Relaxed structures: Cr4AgZnS8

In Cr4AgZnS8, every S atom was replaced by O or Te. Each began in the structure of Cr4AgZnS8, and the atoms and the lattice relaxed within its symmetry.

Cr4AgZnS8 (F-43m), spin-polarized, relaxed in r2SCAN:
{"group": "F-43m", "cell": {"a": 10.074}, "sites": [["Ag", "4a", 0, 0, 0], ["Cr", "16e", 0.1258, 0.1258, 0.6258], ["S", "16e", 0.1154, 0.1154, 0.3846], ["S", "16e", 0.1389, 0.1389, 0.8611], ["Zn", "4c", 0.25, 0.25, 0.25]]}

Cr4AgZnS8 (F-43m), spin-polarized, relaxed in r2SCAN+rVV10:
{"group": "F-43m", "cell": {"a": 10.035}, "sites": [["Ag", "4a", 0, 0, 0], ["Cr", "16e", 0.1258, 0.1258, 0.6258], ["S", "16e", 0.1156, 0.1156, 0.3844], ["S", "16e", 0.1387, 0.1387, 0.8613], ["Zn", "4c", 0.25, 0.25, 0.25]]}

Cr4AgZnS8 (F-43m), spin-polarized, relaxed in HSE06:
{"group": "F-43m", "cell": {"a": 10.097}, "sites": [["Ag", "4a", 0, 0, 0], ["Cr", "16e", 0.1256, 0.1256, 0.6256], ["S", "16e", 0.1147, 0.1147, 0.3853], ["S", "16e", 0.1394, 0.1394, 0.8606], ["Zn", "4c", 0.25, 0.25, 0.25]]}

Cr4AgZnO8 (F-43m), spin-polarized, relaxed in PBEsol:
{"group": "F-43m", "cell": {"a": 8.414}, "sites": [["Ag", "4a", 0, 0, 0], ["Cr", "16e", 0.1257, 0.1257, 0.6257], ["O", "16e", 0.1126, 0.1126, 0.3874], ["O", "16e", 0.1461, 0.1461, 0.8539], ["Zn", "4c", 0.25, 0.25, 0.25]]}

Cr4AgZnO8 (F-43m), spin-polarized, relaxed in r2SCAN+rVV10:
{"group": "F-43m", "cell": {"a": 8.432}, "sites": [["Ag", "4a", 0, 0, 0], ["Cr", "16e", 0.1258, 0.1258, 0.6258], ["O", "16e", 0.113, 0.113, 0.387], ["O", "16e", 0.1457, 0.1457, 0.8543], ["Zn", "4c", 0.25, 0.25, 0.25]]}

Cr4AgZnO8 (F-43m), spin-polarized, relaxed in HSE06:
{"group": "F-43m", "cell": {"a": 8.452}, "sites": [["Ag", "4a", 0, 0, 0], ["Cr", "16e", 0.126, 0.126, 0.626], ["O", "16e", 0.1121, 0.1121, 0.3879], ["O", "16e", 0.1462, 0.1462, 0.8538], ["Zn", "4c", 0.25, 0.25, 0.25]]}

Cr4AgZnTe8 (F-43m), spin-polarized, relaxed in PBEsol:
{"group": "F-43m", "cell": {"a": 11.255}, "sites": [["Ag", "4a", 0, 0, 0], ["Cr", "16e", 0.1258, 0.1258, 0.6258], ["Te", "16e", 0.1148, 0.1148, 0.3852], ["Te", "16e", 0.1373, 0.1373, 0.8627], ["Zn", "4c", 0.25, 0.25, 0.25]]}

Cr4AgZnTe8 (F-43m), spin-polarized, relaxed in r2SCAN+rVV10:
{"group": "F-43m", "cell": {"a": 11.384}, "sites": [["Ag", "4a", 0, 0, 0], ["Cr", "16e", 0.1258, 0.1258, 0.6258], ["Te", "16e", 0.1159, 0.1159, 0.3841], ["Te", "16e", 0.1367, 0.1367, 0.8633], ["Zn", "4c", 0.25, 0.25, 0.25]]}

Cr4AgZnTe8 (F-43m), spin-polarized, relaxed in HSE06:
{"group": "F-43m", "cell": {"a": 11.459}, "sites": [["Ag", "4a", 0, 0, 0], ["Cr", "16e", 0.1258, 0.1258, 0.6258], ["Te", "16e", 0.1152, 0.1152, 0.3848], ["Te", "16e", 0.1375, 0.1375, 0.8625], ["Zn", "4c", 0.25, 0.25, 0.25]]}
